Relaxed surfaces of AlGaTe2 (R3m)

Miller indices refer to the conventional cell with roughly a = 4.1 Å, c = 26.4 Å. A slab's termination, or an adsorbate's site, needn't be the most stable one. Unless it was free, the lattice is the bulk crystal's, which may come from another functional.

A (0001) slab (2 Al, 2 Ga and 4 Te atoms), relaxed in r2SCAN with the first 4 atoms held:
8
Lattice="4.0942 0 0 -2.0471 3.5457 0 0 0 28.1395" pbc="T T F"
Ga 2.047 1.182 10.864
Te 0 0 12.13
Te 0 2.364 16.01
Al 0 0 17.26
Te 0 0 7.135
Al 2.047 1.182 8.384
Ga 0 0 19.74
Te 0 2.364 20.998

A (11-20) slab (7 Al, 7 Ga and 14 Te atoms), relaxed in r2SCAN:
28
Lattice="7.0914 0 0 2.3638 8.8798 0 0 0 26.5426" pbc="T T F"
Te 4.796 7.621 6.955
Te 2.377 3.891 7.052
Al 0.466 0.03 7.823
Ga 7.515 2.52 7.816
Al 3.451 0.003 9.028
Ga 3.434 2.509 9.065
Te 5.767 3.866 9.209
Te 8.157 7.548 9.188
Al 6.994 0.002 11.216
Ga 6.997 2.504 11.224
Te 2.288 3.732 11.208
Te 4.663 7.694 11.191
Al 3.459 0.021 13.271
Ga 3.449 2.494 13.271
Te 5.821 3.766 13.271
Te 8.193 7.64 13.271
Al 6.994 0.002 15.326
Ga 6.997 2.504 15.318
Te 2.288 3.732 15.334
Te 4.663 7.694 15.351
Te 5.767 3.866 17.334
Te 8.157 7.548 17.355
Al 3.451 0.003 17.514
Ga 3.434 2.509 17.478
Al 0.466 0.03 18.719
Ga 7.515 2.52 18.727
Te 2.377 3.891 19.491
Te 4.796 7.621 19.587

A (0 1 -1 11) slab (14 Al, 14 Ga and 28 Te atoms), relaxed in r2SCAN with the first 20 atoms held:
56
Lattice="8.1884 0 0 2.0471 15.7439 0 0 0 28.3876" pbc="T T F"
Al 2.047 5.151 11.495
Al 6.141 5.151 11.495
Ga 4.094 9.48 11.547
Ga 8.188 9.48 11.547
Te 2.047 0.542 13.129
Te 6.141 0.542 13.129
Te 2.047 9.218 13.258
Te 6.141 9.218 13.258
Al 4.094 2.223 13.495
Al 8.188 2.223 13.495
Ga 2.047 6.552 13.546
Ga 6.141 6.552 13.546
Te 2.047 13.358 15.129
Te 6.141 13.358 15.129
Te 4.094 6.29 15.258
Te 8.188 6.29 15.258
Ga 4.094 3.624 15.546
Ga 8.188 3.624 15.546
Al 4.094 15.039 15.495
Al 8.188 15.039 15.495
Te 4.354 9.319 7.014
Te 8.449 9.319 7.014
Ga 2.931 13.291 7.158
Ga 7.025 13.291 7.158
Al 2.33 10.903 7.603
Al 6.424 10.903 7.603
Te 5 14.567 8.304
Te 9.094 14.567 8.304
Te 2.137 6.437 9.117
Te 6.231 6.437 9.117
Al 4.197 8.118 9.454
Al 8.291 8.118 9.454
Ga 1.867 12.173 9.73
Ga 5.961 12.173 9.73
Te 4.097 3.48 11.102
Te 8.191 3.48 11.102
Te 3.965 12.196 11.431
Te 8.059 12.196 11.431
Te 2.047 3.375 17.236
Te 6.141 3.375 17.236
Te 4.094 10.454 17.529
Te 8.189 10.454 17.529
Al 2.047 12.133 17.516
Al 6.142 12.133 17.516
Ga 2.047 0.697 17.561
Ga 6.141 0.697 17.561
Te 4.094 0.509 19.274
Te 8.188 0.509 19.274
Ga 2.047 13.59 19.507
Ga 6.141 13.59 19.507
Al 4.094 10.466 20.281
Al 8.189 10.466 20.281
Te 2.047 9.14 21.104
Te 6.141 9.14 21.104
Te 4.094 13.012 21.125
Te 8.189 13.012 21.125

A (01-18) slab (7 Al, 7 Ga and 14 Te atoms), relaxed in r2SCAN with the first 12 atoms held:
28
Lattice="4.0942 0 0 0 12.9711 0 0 0 30.5555" pbc="T T F"
Ga 0 9.52 11.985
Te 0 3.517 12.499
Al 2.047 5.235 12.601
Te 2.047 9.525 13.716
Ga 2.047 6.935 14.412
Te 2.047 0.933 14.926
Al 0 2.65 15.028
Te 0 6.94 16.144
Ga 0 4.351 16.839
Te 0 11.319 17.354
Al 2.047 0.065 17.456
Te 2.047 4.355 18.571
Ga 0 12.828 7.446
Te 0 8.764 7.594
Al 2.047 10.481 7.98
Te 2.047 1.494 8.425
Ga 2.047 12.173 9.802
Te 2.047 6.133 10.06
Al 0 7.85 10.129
Te 0 12.181 11.488
Ga 2.047 1.764 19.285
Al 0 10.459 19.886
Te 2.047 8.801 20.162
Te 0 1.819 21.009
Ga 0 12.2 21.645
Al 2.047 9.229 22.871
Te 2.047 11.87 23.331
Te 0 8.047 23.899
